Relaxed point defects in HfSe2BrI (C2)

Each is one defect in a periodic cell, named by the atoms that it adds and removes. Nearby atoms may have rearranged, and its site needn't be the most stable one. Unless it was free, the lattice is the bulk crystal's, which may come from another functional.

One Hf vacancy (Br10Hf9I10Se20, charge -2), relaxed in r2SCAN+rVV10:
49
Lattice="-9.411 0 6.5979 -7.9926 6.2759 -7.1078 -7.9926 -6.2759 -7.1078" pbc="T T T"
Se -15.995 -0.052 -12.303
Se -18.38 0.036 -9.591
Se -11.532 -0.056 -9.31
I -12.561 3.747 -8.936
Br -12.736 -3.661 -8.744
Se -20.339 0.05 -8.315
Se -13.479 0.028 -7.998
Hf -18.445 -1.694 -7.451
Hf -18.411 1.753 -7.433
Hf -11.477 -1.803 -7.173
Hf -11.508 1.658 -7.198
Hf -7.988 4.351 -7.104
Se -23.586 -0.056 -7.017
Se -16.495 0.026 -6.624
Se -9.607 -0.069 -6.338
Br -17.308 -3.595 -5.902
Br -13.754 2.696 -5.754
Br -6.767 2.497 -5.56
I -17.262 3.671 -5.588
Br -10.514 -3.525 -5.548
I -13.943 -2.552 -5.525
I -10.294 3.568 -5.367
I -6.76 -2.583 -5.344
Se -18.433 -0.003 -5.308
Se -11.563 0.035 -5.041
Se -13.827 0.027 -2.586
I -18.644 -2.58 -2.279
Se -6.969 0.002 -2.312
I -15.102 3.562 -2.253
Br -14.885 -3.532 -2.084
I -11.458 -2.568 -2.105
Br -18.627 2.51 -2.062
I -8.138 3.669 -2.033
Br -11.643 2.694 -1.868
Br -8.088 -3.593 -1.715
Se -15.789 -0.069 -1.297
Se -8.904 0.029 -0.992
Se -1.781 -0.034 -0.572
Hf -13.924 -1.812 -0.458
Hf -13.885 1.649 -0.426
Hf -6.954 -1.693 -0.169
Hf -6.985 1.754 -0.183
Se -11.917 0.016 0.367
Se -5.06 0.05 0.692
Br -12.663 -3.662 1.12
I -12.833 3.739 1.315
Se -13.867 -0.07 1.679
Se -7.015 0.043 1.975
Se -9.36 -0.021 4.728

One Hf vacancy (Br10Hf9I10Se20, charge -4), loosely relaxed in r2SCAN+rVV10:
49
Lattice="-9.411 0 6.5979 -7.9926 6.2759 -7.1078 -7.9926 -6.2759 -7.1078" pbc="T T T"
Se -15.574 -0.382 -11.837
Se -18.379 0.029 -9.601
Se -11.502 -0.079 -9.244
I -12.543 3.674 -8.947
Br -12.721 -3.62 -8.72
Se -20.373 0.021 -8.277
Se -13.451 0.027 -7.937
Hf -18.416 1.724 -7.466
Hf -18.465 -1.707 -7.447
Hf -11.46 -1.787 -7.109
Se -23.623 0.182 -7.06
Hf -11.442 1.666 -7.142
Hf -8.037 4.732 -7.123
Se -16.498 0 -6.63
Se -9.589 -0.08 -6.226
Br -17.31 -3.62 -5.892
Br -6.767 2.518 -5.661
Br -13.733 2.684 -5.736
I -17.213 3.617 -5.635
Br -10.479 -3.541 -5.523
I -13.931 -2.572 -5.486
I -6.749 -2.55 -5.372
I -10.29 3.641 -5.381
Se -18.437 0.002 -5.309
Se -11.564 0.039 -4.964
Se -13.845 0.058 -2.638
Se -6.91 -0.005 -2.321
I -15.127 3.667 -2.258
I -18.623 -2.543 -2.222
Br -14.893 -3.525 -2.095
I -11.454 -2.567 -2.122
I -8.163 3.598 -1.992
Br -18.61 2.433 -1.935
Br -11.678 2.713 -1.886
Br -8.072 -3.616 -1.737
Se -15.809 -0.056 -1.356
Se -8.853 -0.002 -1.01
Se -1.875 0.213 -0.571
Hf -13.934 -1.77 -0.492
Hf -13.96 1.704 -0.468
Hf -6.89 -1.71 -0.177
Hf -6.932 1.709 -0.155
Se -11.952 0.054 0.321
Se -4.963 -0.001 0.646
Br -12.642 -3.611 1.095
I -12.818 3.705 1.328
Se -13.889 -0.037 1.641
Se -6.998 0.019 1.96
Se -10.023 -0.469 4.18

One Hf vacancy (Br10Hf9I10Se20, charge -1, atomic moments summing to 0.7 μB), relaxed in r2SCAN+rVV10:
49
Lattice="-9.411 0 6.5979 -7.9926 6.2759 -7.1078 -7.9926 -6.2759 -7.1078" pbc="T T T"
Se -15.984 -0.041 -12.299
Se -18.384 0.02 -9.576
Se -11.466 -0.056 -9.3
I -12.583 3.722 -8.981
Br -12.677 -3.658 -8.72
Se -20.345 0.033 -8.306
Se -13.417 -0.002 -8.018
Hf -18.441 -1.709 -7.435
Hf -18.43 1.751 -7.438
Hf -11.494 1.684 -7.198
Hf -11.46 -1.829 -7.091
Hf -7.986 4.367 -7.101
Se -23.578 -0.047 -7.021
Se -16.511 0.026 -6.603
Se -9.61 -0.047 -6.293
Br -17.296 -3.617 -5.892
Br -13.762 2.678 -5.78
Br -6.773 2.508 -5.562
I -17.281 3.672 -5.598
Br -10.504 -3.533 -5.476
I -6.87 -2.565 -5.49
I -13.938 -2.543 -5.519
I -10.311 3.594 -5.369
Se -18.454 0.007 -5.3
Se -11.576 0.047 -5.031
Se -13.818 0.041 -2.593
Se -6.946 0.01 -2.323
I -15.089 3.583 -2.253
Br -14.903 -3.535 -2.152
I -11.466 -2.555 -2.113
I -18.541 -2.548 -2.146
Br -18.623 2.523 -2.052
I -8.119 3.671 -2.024
Br -11.637 2.677 -1.842
Br -8.1 -3.615 -1.726
Se -15.787 -0.043 -1.335
Se -8.888 0.024 -1.019
Se -1.777 -0.012 -0.562
Hf -13.939 -1.833 -0.533
Hf -13.9 1.677 -0.422
Hf -6.957 -1.706 -0.186
Hf -6.968 1.748 -0.182
Se -11.976 -0.006 0.389
Se -5.052 0.032 0.678
Br -12.725 -3.664 1.097
I -12.81 3.715 1.36
Se -13.929 -0.074 1.669
Se -7.008 0.025 1.958
Se -9.369 -0.021 4.72

One Hf vacancy (Br10Hf9I10Se20, charge -3, atomic moments summing to 0.6 μB), loosely relaxed in r2SCAN+rVV10:
49
Lattice="-9.411 0 6.5979 -7.9926 6.2759 -7.1078 -7.9926 -6.2759 -7.1078" pbc="T T T"
Se -15.868 -0.112 -12.067
Se -18.393 0.016 -9.58
Se -11.508 -0.058 -9.288
I -12.603 3.685 -8.961
Br -12.734 -3.645 -8.732
Se -20.351 0.025 -8.289
Se -13.453 0.032 -7.976
Hf -18.447 -1.716 -7.438
Hf -18.422 1.737 -7.438
Hf -11.469 1.679 -7.181
Hf -11.454 -1.795 -7.15
Se -23.472 -0.038 -6.884
Se -16.499 0.012 -6.62
Se -9.59 -0.058 -6.305
Br -17.291 -3.616 -5.891
Br -13.754 2.692 -5.75
Br -10.493 -3.545 -5.555
Br -6.78 2.533 -5.618
I -17.26 3.648 -5.604
I -13.924 -2.578 -5.499
I -6.772 -2.573 -5.365
I -10.31 3.644 -5.395
Se -18.439 -0.009 -5.302
Se -11.551 0.049 -5.015
Se -13.838 0.041 -2.605
I -18.628 -2.576 -2.258
Se -6.958 -0.004 -2.315
I -15.085 3.631 -2.229
Br -14.912 -3.551 -2.065
I -11.474 -2.587 -2.125
Br -18.618 2.538 -2.003
I -8.138 3.644 -2.016
Br -11.642 2.688 -1.868
Br -8.105 -3.615 -1.724
Se -15.805 -0.059 -1.324
Se -8.896 0.014 -0.995
Se -1.903 -0.018 -0.733
Hf -13.943 -1.802 -0.475
Hf -17.399 4.611 -0.512
Hf -13.924 1.673 -0.438
Hf -6.949 -1.713 -0.18
Hf -6.973 1.739 -0.176
Se -11.941 0.025 0.352
Se -5.043 0.026 0.668
Br -12.665 -3.647 1.114
I -12.789 3.677 1.345
Se -13.89 -0.07 1.663
Se -6.997 0.023 1.967
Se -9.512 -0.121 4.445

One Se vacancy (Br10Hf10I10Se19, charge -2), loosely relaxed in r2SCAN+rVV10:
49
Lattice="-9.411 0 6.5979 -7.9926 6.2759 -7.1078 -7.9926 -6.2759 -7.1078" pbc="T T T"
Se -15.22 -0.068 -12.784
Se -18.324 -0.005 -9.549
Se -11.562 -0.016 -9.326
I -12.641 3.574 -9.018
Br -12.643 -3.563 -8.736
Se -20.283 0.002 -8.265
Se -13.423 0.001 -7.919
Hf -18.379 -1.743 -7.414
Hf -18.359 1.725 -7.406
Hf -11.459 -1.727 -7.195
Hf -11.452 1.719 -7.192
Se -16.458 -0.019 -6.557
Se -9.514 -0.014 -6.433
Br -17.225 -3.607 -5.857
Br -10.255 -3.638 -5.719
Br -13.669 2.642 -5.699
Br -6.83 2.602 -5.736
I -17.227 3.639 -5.588
I -10.215 3.666 -5.454
I -6.867 -2.652 -5.417
I -13.747 -2.595 -5.449
Se -18.419 0.001 -5.281
Se -11.391 0.007 -5.041
Se -13.845 0.004 -2.567
I -18.58 -2.51 -2.402
Se -6.829 0 -2.278
Br -18.654 2.519 -2.168
I -15.041 3.737 -2.189
I -11.553 -2.62 -2.089
I -8.075 3.608 -1.962
Br -15.078 -3.713 -1.902
Br -11.62 2.642 -1.831
Br -8.109 -3.596 -1.666
Se -15.827 -0.041 -1.329
Se -8.77 -0.008 -0.972
Se -2.284 -0.009 -0.862
Hf -17.577 4.622 -0.834
Hf -17.601 -4.672 -0.75
Hf -13.94 -1.764 -0.421
Hf -13.959 1.717 -0.428
Hf -6.79 -1.663 -0.081
Hf -6.783 1.639 -0.089
Se -12.02 -0.007 0.427
Se -4.684 -0.01 0.577
Br -12.703 -3.653 1.117
I -12.815 3.715 1.342
Se -13.991 -0.016 1.702
Se -6.975 0.018 1.978
Se -9.181 0.049 4.331

One Se vacancy (Br10Hf10I10Se19, charge -4), loosely relaxed in r2SCAN+rVV10:
49
Lattice="-9.411 0 6.5979 -7.9926 6.2759 -7.1078 -7.9926 -6.2759 -7.1078" pbc="T T T"
Se -15.205 -0.068 -12.821
Se -18.32 0.005 -9.538
Se -11.458 -0.02 -9.232
I -12.613 3.501 -8.926
Br -12.603 -3.507 -8.645
Se -20.305 0 -8.302
Se -13.323 -0.005 -7.83
Hf -18.416 -1.756 -7.418
Hf -18.414 1.743 -7.406
Hf -11.297 -1.652 -7.034
Hf -11.281 1.622 -7.033
Se -16.514 -0.011 -6.521
Se -9.179 -0.032 -6.462
Br -17.24 -3.617 -5.867
Br -6.842 2.679 -5.782
Br -10.217 -3.698 -5.651
Br -13.677 2.669 -5.648
I -17.268 3.67 -5.604
I -6.851 -2.733 -5.424
I -13.747 -2.613 -5.412
I -10.185 3.725 -5.395
Se -18.513 0.002 -5.287
Se -11.483 0.022 -4.942
Se -13.786 0.022 -2.68
I -18.594 -2.583 -2.428
Se -6.745 -0.009 -2.263
Br -18.631 2.558 -2.184
I -15.04 3.802 -2.219
I -11.557 -2.62 -2.118
Br -15.104 -3.775 -1.942
Br -11.591 2.685 -1.897
I -8.033 3.64 -1.925
Br -8.107 -3.602 -1.638
Se -16.177 -0.046 -1.299
Se -8.71 0 -0.988
Hf -17.608 -4.658 -0.755
Se -2.286 -0.018 -0.837
Hf -17.576 4.601 -0.841
Hf -14.103 -1.671 -0.597
Hf -14.117 1.619 -0.61
Hf -6.75 -1.672 -0.051
Hf -6.72 1.647 -0.071
Se -12.128 -0.003 0.33
Se -4.643 -0.019 0.603
Br -12.74 -3.596 1.037
I -12.848 3.647 1.255
Se -14.092 -0.019 1.603
Se -6.975 0.023 1.992
Se -9.236 0.04 4.323

One Se vacancy (Br10Hf10I10Se19, charge -1, atomic moments summing to 0.6 μB), loosely relaxed in r2SCAN+rVV10:
49
Lattice="-9.411 0 6.5979 -7.9926 6.2759 -7.1078 -7.9926 -6.2759 -7.1078" pbc="T T T"
Se -15.067 -0.063 -12.798
Se -18.375 -0.002 -9.544
Se -11.538 -0.01 -9.327
I -12.637 3.625 -9.009
Br -12.66 -3.603 -8.735
Se -20.321 -0.003 -8.246
Se -13.41 0.002 -7.933
Hf -18.404 -1.738 -7.414
Hf -18.394 1.72 -7.403
Hf -11.455 -1.738 -7.202
Hf -11.445 1.731 -7.197
Se -16.478 -0.018 -6.567
Se -9.517 -0.016 -6.432
Br -17.214 -3.618 -5.866
Br -10.226 -3.672 -5.712
Br -6.807 2.596 -5.716
Br -13.683 2.659 -5.724
I -17.239 3.649 -5.597
I -13.75 -2.619 -5.469
I -6.849 -2.617 -5.388
I -10.206 3.709 -5.44
Se -18.431 -0.001 -5.276
Se -11.407 0.006 -5.054
Se -13.843 -0.003 -2.578
I -18.577 -2.544 -2.395
Se -6.917 0 -2.308
Br -18.642 2.544 -2.163
I -15.024 3.735 -2.191
I -11.579 -2.634 -2.102
I -8.089 3.642 -1.99
Br -15.086 -3.744 -1.887
Br -11.62 2.644 -1.843
Br -8.132 -3.612 -1.693
Se -15.815 -0.036 -1.319
Se -8.839 -0.009 -0.975
Se -2.033 -0.015 -0.84
Hf -17.476 -4.597 -0.663
Hf -17.457 4.545 -0.744
Hf -13.919 -1.752 -0.424
Hf -13.925 1.71 -0.438
Hf -6.882 -1.703 -0.136
Hf -6.885 1.689 -0.145
Se -11.997 -0.01 0.415
Se -4.899 -0.005 0.582
Br -12.714 -3.641 1.12
I -12.808 3.695 1.344
Se -13.957 -0.009 1.699
Se -6.951 0.016 1.989
Se -9.265 0.032 4.352

One Se vacancy (Br10Hf10I10Se19, charge -3, atomic moments summing to 1.9 μB), relaxed in r2SCAN+rVV10:
49
Lattice="-9.411 0 6.5979 -7.9926 6.2759 -7.1078 -7.9926 -6.2759 -7.1078" pbc="T T T"
Se -15.043 -0.065 -12.792
Se -18.391 0.011 -9.621
Se -11.519 -0.016 -9.278
I -12.628 3.587 -8.952
Br -12.642 -3.575 -8.673
Se -20.376 0.004 -8.384
Se -13.382 0 -7.872
Hf -18.419 -1.599 -7.43
Hf -18.416 1.59 -7.414
Hf -11.39 -1.693 -7.106
Hf -11.382 1.673 -7.108
Se -16.448 -0.004 -6.452
Se -9.377 -0.021 -6.472
Br -17.197 -3.608 -5.881
Br -10.203 -3.699 -5.683
Br -6.812 2.614 -5.746
Br -13.668 2.686 -5.688
I -17.244 3.649 -5.607
I -6.841 -2.651 -5.397
I -13.727 -2.643 -5.437
I -10.19 3.719 -5.433
Se -18.442 0.003 -5.224
Se -11.455 0.014 -4.969
Se -13.805 0.002 -2.647
I -18.599 -2.594 -2.388
Se -6.875 0 -2.295
I -15.052 3.755 -2.231
I -11.586 -2.642 -2.112
Br -18.645 2.576 -2.145
I -8.061 3.681 -1.971
Br -15.114 -3.771 -1.912
Br -11.633 2.671 -1.878
Br -8.103 -3.637 -1.686
Se -15.925 -0.043 -1.293
Se -8.824 -0.002 -0.997
Se -2.065 -0.018 -0.819
Hf -17.46 4.561 -0.751
Hf -17.481 -4.615 -0.667
Hf -13.953 -1.723 -0.506
Hf -13.959 1.68 -0.528
Hf -6.898 -1.716 -0.126
Hf -6.892 1.709 -0.136
Se -12.02 -0.011 0.363
Se -4.912 -0.008 0.618
Br -12.75 -3.646 1.078
I -12.819 3.691 1.298
Se -13.976 -0.006 1.648
Se -6.963 0.016 1.988
Se -9.286 0.029 4.332

One Se vacancy (Br10Hf10I10Se19, charge -5, atomic moments summing to 0.7 μB), relaxed in r2SCAN+rVV10:
49
Lattice="-9.411 0 6.5979 -7.9926 6.2759 -7.1078 -7.9926 -6.2759 -7.1078" pbc="T T T"
Se -15.191 -0.072 -12.79
Se -18.337 0.014 -9.61
Se -11.457 -0.02 -9.239
I -12.614 3.505 -8.924
Br -16.076 2.653 -8.756
Br -12.604 -3.515 -8.637
Se -20.35 0.006 -8.42
Se -13.327 -0.004 -7.843
Hf -18.413 -1.609 -7.428
Hf -18.412 1.607 -7.414
Hf -11.297 -1.646 -7.035
Hf -11.285 1.613 -7.034
Se -9.166 -0.031 -6.479
Se -16.458 -0.001 -6.424
Br -17.212 -3.605 -5.878
Br -6.844 2.669 -5.783
Br -10.218 -3.697 -5.656
Br -13.675 2.681 -5.654
I -17.257 3.666 -5.614
I -6.856 -2.73 -5.423
I -13.72 -2.63 -5.411
I -10.186 3.709 -5.405
Se -18.478 0.007 -5.231
Se -11.499 0.023 -4.948
Se -13.782 0.014 -2.656
I -18.596 -2.601 -2.425
Se -6.759 -0.002 -2.265
Br -18.635 2.573 -2.173
I -15.056 3.778 -2.242
I -11.573 -2.627 -2.108
Br -15.118 -3.766 -1.939
Br -11.613 2.686 -1.885
I -8.027 3.669 -1.93
Se -16.155 -0.05 -1.301
Se -8.735 0.005 -1.008
Se -2.301 -0.023 -0.821
Hf -17.568 4.614 -0.835
Hf -17.604 -4.677 -0.747
Hf -14.068 -1.683 -0.577
Hf -14.082 1.631 -0.597
Hf -6.788 -1.676 -0.064
Hf -6.764 1.662 -0.077
Se -12.108 -0.004 0.358
Se -4.673 -0.012 0.621
Br -12.767 -3.636 1.04
I -12.844 3.678 1.26
Se -14.085 -0.012 1.612
Se -6.982 0.022 1.98
Se -9.226 0.039 4.322

One I vacancy (Br10Hf10I9Se20, charge +1), relaxed in r2SCAN+rVV10:
49
Lattice="-9.411 0 6.5979 -7.9926 6.2759 -7.1078 -7.9926 -6.2759 -7.1078" pbc="T T T"
Se -15.972 -0.012 -12.065
Se -18.387 -0.092 -9.509
Se -11.496 -0.025 -9.322
I -12.63 3.602 -9.022
Br -12.93 -3.515 -8.803
Se -20.409 0.095 -8.312
Se -13.413 -0.009 -7.981
Hf -18.45 1.766 -7.431
Hf -18.661 -1.64 -7.28
Hf -11.468 -1.745 -7.187
Hf -11.457 1.709 -7.185
Hf -7.992 -4.57 -7.108
Hf -7.995 4.524 -7.098
Se -23.468 -0.018 -6.812
Se -16.584 -0.021 -6.6
Se -9.535 -0.035 -6.395
Br -17.12 -3.544 -6.218
Br -13.742 2.624 -5.753
Br -10.284 -3.663 -5.698
Br -6.799 2.625 -5.564
I -17.264 3.665 -5.62
I -13.775 -2.661 -5.497
I -10.268 3.617 -5.355
I -6.844 -2.61 -5.327
Se -18.486 0.072 -5.225
Se -11.455 -0.015 -5.056
Se -13.908 0.021 -2.558
I -18.621 -2.675 -2.34
Se -6.871 0.002 -2.341
I -15.091 3.657 -2.197
I -11.584 -2.595 -2.131
Br -15.149 -3.613 -1.958
Br -18.608 2.627 -2.027
Br -11.618 2.726 -1.803
Br -8.162 -3.641 -1.747
Se -15.85 0 -1.252
Se -8.809 -0.023 -1.017
Se -1.929 -0.027 -0.811
Hf -13.927 -1.728 -0.429
Hf -13.941 1.722 -0.409
Hf -6.927 -1.815 -0.211
Hf -6.802 1.571 -0.154
Se -11.995 0.018 0.397
Se -4.939 -0.11 0.638
Br -12.721 -3.609 1.105
I -12.824 3.682 1.447
Se -13.925 0.001 1.72
Se -6.887 -0.074 1.96
Se -9.417 -0.013 4.457

One I vacancy (Br10Hf10I9Se20, charge -1), loosely relaxed in r2SCAN+rVV10:
49
Lattice="-9.411 0 6.5979 -7.9926 6.2759 -7.1078 -7.9926 -6.2759 -7.1078" pbc="T T T"
Se -16.054 -0.003 -12.033
Se -18.206 -0.122 -9.525
Se -11.443 -0.023 -9.353
I -12.607 3.633 -9.021
Br -12.935 -3.528 -8.793
Se -20.801 0.061 -8.131
Se -13.377 -0.004 -8.007
Hf -18.793 -1.533 -7.453
Hf -18.623 1.644 -7.535
Hf -11.443 -1.744 -7.203
Hf -11.421 1.721 -7.207
Hf -7.872 -4.632 -6.997
Hf -7.872 4.59 -6.978
Se -23.193 0.022 -6.74
Se -16.694 -0.009 -6.643
Se -9.513 -0.032 -6.412
Br -17.124 -3.485 -6.329
Br -13.736 2.608 -5.776
Br -10.293 -3.646 -5.689
I -17.285 3.598 -5.685
I -13.779 -2.643 -5.514
Br -6.779 2.588 -5.523
I -6.85 -2.547 -5.301
I -10.267 3.603 -5.346
Se -18.59 0.057 -5.24
Se -11.432 -0.016 -5.074
Se -13.932 0.019 -2.567
I -18.599 -2.72 -2.295
Se -6.898 0.024 -2.346
I -11.605 -2.581 -2.16
I -15.087 3.625 -2.18
Br -18.578 2.683 -1.984
Br -15.136 -3.568 -1.941
Br -11.646 2.67 -1.862
Br -8.146 -3.6 -1.794
Se -15.855 0.013 -1.235
Se -8.834 -0.038 -1.021
Se -1.847 -0.03 -0.791
Hf -13.927 -1.715 -0.432
Hf -13.918 1.72 -0.408
Hf -6.958 -1.835 -0.227
Hf -6.851 1.574 -0.147
Se -11.974 0.007 0.377
Se -4.976 -0.113 0.638
Br -12.743 -3.533 1.117
I -12.781 3.57 1.461
Se -13.889 -0.01 1.721
Se -6.937 -0.08 1.953
Se -9.29 -0.01 4.542

One I vacancy (Br10Hf10I9Se20, charge -2, atomic moments summing to 0.6 μB), loosely relaxed in r2SCAN+rVV10:
49
Lattice="-9.411 0 6.5979 -7.9926 6.2759 -7.1078 -7.9926 -6.2759 -7.1078" pbc="T T T"
Se -16.041 -0.002 -12.035
Se -18.187 -0.15 -9.524
Se -11.452 -0.015 -9.347
I -12.606 3.633 -9.038
Br -12.951 -3.481 -8.826
Se -20.801 0.056 -8.13
Se -13.394 0.003 -8.012
Hf -18.789 -1.54 -7.451
Hf -18.614 1.636 -7.539
Hf -11.469 -1.746 -7.201
Hf -11.452 1.735 -7.205
Hf -7.851 4.583 -6.972
Se -23.171 0.019 -6.733
Se -16.686 -0.014 -6.644
Se -9.546 -0.026 -6.393
Br -17.129 -3.455 -6.336
Br -13.756 2.654 -5.821
Br -10.296 -3.649 -5.695
I -17.284 3.566 -5.7
I -13.784 -2.677 -5.543
Br -6.778 2.601 -5.496
I -10.278 3.62 -5.351
I -6.851 -2.555 -5.283
Se -18.574 0.05 -5.237
Se -11.48 -0.011 -5.073
Se -13.898 0.01 -2.519
Se -6.813 0.033 -2.43
I -18.594 -2.709 -2.285
I -11.612 -2.613 -2.157
I -15.079 3.585 -2.15
Br -18.581 2.679 -1.973
Br -15.122 -3.543 -1.905
Br -11.643 2.679 -1.854
Br -8.158 -3.644 -1.824
Se -15.817 0.01 -1.182
Se -8.978 -0.034 -0.985
Se -1.818 -0.029 -0.799
Hf -17.256 -4.627 -0.395
Hf -13.869 -1.689 -0.354
Hf -7.032 -1.779 -0.33
Hf -6.926 1.544 -0.258
Hf -13.854 1.681 -0.336
Se -11.863 -0.006 0.385
Se -5.025 -0.1 0.583
Br -12.736 -3.569 1.142
I -12.771 3.595 1.488
Se -13.904 0.002 1.793
Se -6.98 -0.071 1.892
Se -9.252 -0.013 4.546

One Br vacancy (Br9Hf10I10Se20, charge +1), loosely relaxed in r2SCAN+rVV10:
49
Lattice="-9.411 0 6.5979 -7.9926 6.2759 -7.1078 -7.9926 -6.2759 -7.1078" pbc="T T T"
Se -15.982 -0.012 -12.104
Se -18.568 -0.01 -9.524
Se -11.46 0.023 -9.34
I -12.784 3.594 -9.022
Br -12.674 -3.551 -8.728
Se -20.515 -0.163 -8.208
Se -13.381 0.013 -8.004
Hf -18.487 -1.813 -7.417
Hf -18.725 1.593 -7.327
Hf -11.438 -1.705 -7.189
Hf -11.437 1.733 -7.201
Se -23.462 -0.026 -6.827
Se -16.607 0.02 -6.711
Se -9.503 0.018 -6.401
Br -17.217 -3.632 -5.884
I -17.163 3.597 -5.903
Br -13.716 2.697 -5.792
Br -10.265 -3.628 -5.685
Br -6.804 2.622 -5.61
I -13.793 -2.522 -5.486
I -10.308 3.693 -5.43
I -6.862 -2.617 -5.318
Se -18.439 -0.073 -5.239
Se -11.42 0.033 -5.055
Se -13.893 -0.049 -2.549
I -18.557 -2.617 -2.308
Se -6.78 0.106 -2.307
I -15.129 3.577 -2.262
I -11.516 -2.689 -2.102
Br -18.656 2.676 -2.094
I -8.151 3.667 -2.026
Br -15.102 -3.65 -1.941
Br -11.653 2.586 -1.846
Se -15.842 -0.049 -1.254
Se -8.755 -0.015 -1.052
Se -1.922 -0.01 -0.855
Hf -17.4 -4.57 -0.534
Hf -17.399 4.525 -0.54
Hf -13.932 -1.763 -0.407
Hf -13.933 1.685 -0.42
Hf -6.923 1.838 -0.181
Hf -6.744 -1.542 -0.135
Se -11.998 -0.06 0.414
Se -4.934 0.15 0.729
Br -12.772 -3.678 1.209
I -12.769 3.582 1.42
Se -13.936 -0.028 1.723
Se -6.919 0.105 1.989
Se -9.399 -0.016 4.427

One Br vacancy (Br9Hf10I10Se20, charge -1), loosely relaxed in r2SCAN+rVV10:
49
Lattice="-9.411 0 6.5979 -7.9926 6.2759 -7.1078 -7.9926 -6.2759 -7.1078" pbc="T T T"
Se -16.048 -0.007 -12.086
Se -18.492 0.019 -9.443
Se -11.415 0.008 -9.437
I -12.776 3.616 -9.041
Br -12.67 -3.572 -8.747
Se -20.643 -0.135 -8.117
Se -13.403 0.015 -8.03
Hf -18.524 -1.723 -7.363
Hf -11.447 -1.682 -7.262
Hf -18.717 1.53 -7.292
Hf -11.446 1.711 -7.279
Se -23.377 -0.054 -6.794
Se -16.602 0.06 -6.757
Se -9.495 0.021 -6.46
Br -17.23 -3.655 -5.904
I -17.162 3.629 -5.896
Br -13.708 2.708 -5.826
Br -10.27 -3.602 -5.71
Br -6.806 2.591 -5.602
I -13.802 -2.518 -5.514
I -10.298 3.65 -5.445
I -6.877 -2.603 -5.304
Se -18.577 -0.07 -5.138
Se -11.417 0.022 -5.116
Se -13.878 -0.056 -2.54
I -18.53 -2.653 -2.305
Se -6.753 0.152 -2.329
I -15.118 3.561 -2.25
I -11.528 -2.688 -2.072
Br -18.641 2.715 -2.112
I -8.168 3.641 -2.003
Br -15.099 -3.649 -1.92
Br -11.657 2.6 -1.821
Se -15.835 -0.053 -1.246
Se -8.765 -0.085 -1.151
Se -1.9 -0.017 -0.851
Hf -17.364 -4.608 -0.491
Hf -17.362 4.54 -0.497
Hf -13.915 -1.761 -0.396
Hf -13.918 1.682 -0.414
Hf -6.756 -1.52 -0.159
Hf -6.943 1.812 -0.192
Se -11.984 -0.052 0.423
Se -4.93 0.156 0.747
Br -12.768 -3.613 1.231
I -12.781 3.543 1.449
Se -13.926 -0.035 1.733
Se -6.939 0.094 1.968
Se -9.359 -0.021 4.454

One Br vacancy (Br9Hf10I10Se20, charge -3), loosely relaxed in r2SCAN+rVV10:
49
Lattice="-9.411 0 6.5979 -7.9926 6.2759 -7.1078 -7.9926 -6.2759 -7.1078" pbc="T T T"
Se -16.176 0.016 -12.181
Se -18.136 0.131 -9.501
Se -11.483 0.017 -9.37
I -12.837 3.494 -9.049
Br -12.647 -3.492 -8.723
Se -20.778 -0.154 -8.024
Se -13.397 0.011 -7.981
Hf -18.571 -1.703 -7.51
Hf -18.795 1.483 -7.441
Hf -11.43 -1.688 -7.212
Hf -11.448 1.74 -7.218
Se -23.345 -0.055 -6.714
Se -16.674 -0.004 -6.626
Se -9.489 0.036 -6.449
I -17.175 3.506 -5.973
Br -17.277 -3.592 -5.944
Br -10.284 -3.536 -5.686
Br -13.676 2.657 -5.722
Br -6.82 2.603 -5.637
I -13.795 -2.484 -5.466
I -10.28 3.615 -5.419
I -6.881 -2.632 -5.341
Se -18.556 -0.061 -5.203
Se -11.376 0.027 -5.065
Se -13.924 -0.047 -2.56
I -18.544 -2.601 -2.322
Se -6.631 0.137 -2.251
I -15.128 3.555 -2.257
I -11.536 -2.644 -2.12
Br -18.704 2.703 -2.115
I -8.117 3.569 -1.98
Br -15.091 -3.625 -1.934
Br -11.683 2.579 -1.878
Se -15.865 -0.054 -1.258
Se -8.65 -0.116 -1.11
Se -2.211 0.007 -0.877
Hf -17.465 -4.674 -0.566
Hf -17.436 4.619 -0.563
Hf -13.942 -1.768 -0.415
Hf -13.955 1.687 -0.427
Hf -6.816 1.741 -0.068
Hf -6.582 -1.43 0.054
Se -12.005 -0.053 0.389
Se -4.52 0.12 0.581
Br -12.8 -3.582 1.194
I -12.773 3.504 1.418
Se -13.938 -0.043 1.718
Se -7.123 0.135 2.004
Se -9.257 -0.01 4.488

One interstitial Hf atom (Br10Hf11I10Se20, charge +2), loosely relaxed in r2SCAN+rVV10:
51
Lattice="-9.411 0 6.5979 -7.9926 6.2759 -7.1078 -7.9926 -6.2759 -7.1078" pbc="T T T"
Se -15.908 -0.148 -11.758
Hf -13.597 -1.287 -10.505
Se -11.306 -0.089 -9.796
Se -18.488 0.008 -9.486
Br -12.774 -3.579 -9.087
Se -13.823 -0.094 -8.164
Se -20.354 0.024 -8.084
Hf -11.586 -1.668 -7.475
Hf -11.619 1.695 -7.506
Hf -18.37 -1.64 -7.313
Hf -18.381 1.741 -7.332
Hf -8.025 -4.387 -7.106
Hf -7.975 4.472 -6.967
Se -9.675 0.007 -6.656
Se -16.389 0.01 -6.62
Se -23.329 -0.092 -6.444
Br -13.758 2.605 -5.965
Br -17.205 -3.656 -5.9
Br -10.316 -3.544 -5.822
I -13.771 -2.686 -5.68
I -17.2 3.695 -5.588
I -10.361 3.522 -5.487
Se -11.632 -0.004 -5.373
Br -6.673 2.716 -5.285
I -6.854 -2.631 -5.223
Se -18.358 0.028 -5.184
Se -13.938 -0.022 -2.468
I -18.523 -2.658 -2.406
Se -7.071 -0.019 -2.437
I -11.659 -2.647 -2.084
I -4.684 -2.612 -2.098
Br -18.58 2.712 -2.066
I -8.178 3.598 -2.103
I -15.073 3.645 -2.041
Br -15.135 -3.672 -1.844
Br -8.234 -3.6 -1.795
Br -11.637 2.685 -1.726
Se -15.842 0 -1.099
Se -8.961 -0.034 -1.057
Se -1.83 -0.011 -0.638
Hf -13.889 -1.765 -0.34
Hf -6.984 -1.765 -0.306
Hf -7.024 1.644 -0.265
Hf -13.854 1.659 -0.337
Se -5.004 -0.012 0.401
Se -11.939 -0.042 0.477
Br -12.675 -3.597 1.203
I -12.715 3.624 1.507
Se -13.869 -0.025 1.804
Se -6.854 -0.044 1.841
Se -9.26 -0.015 4.697
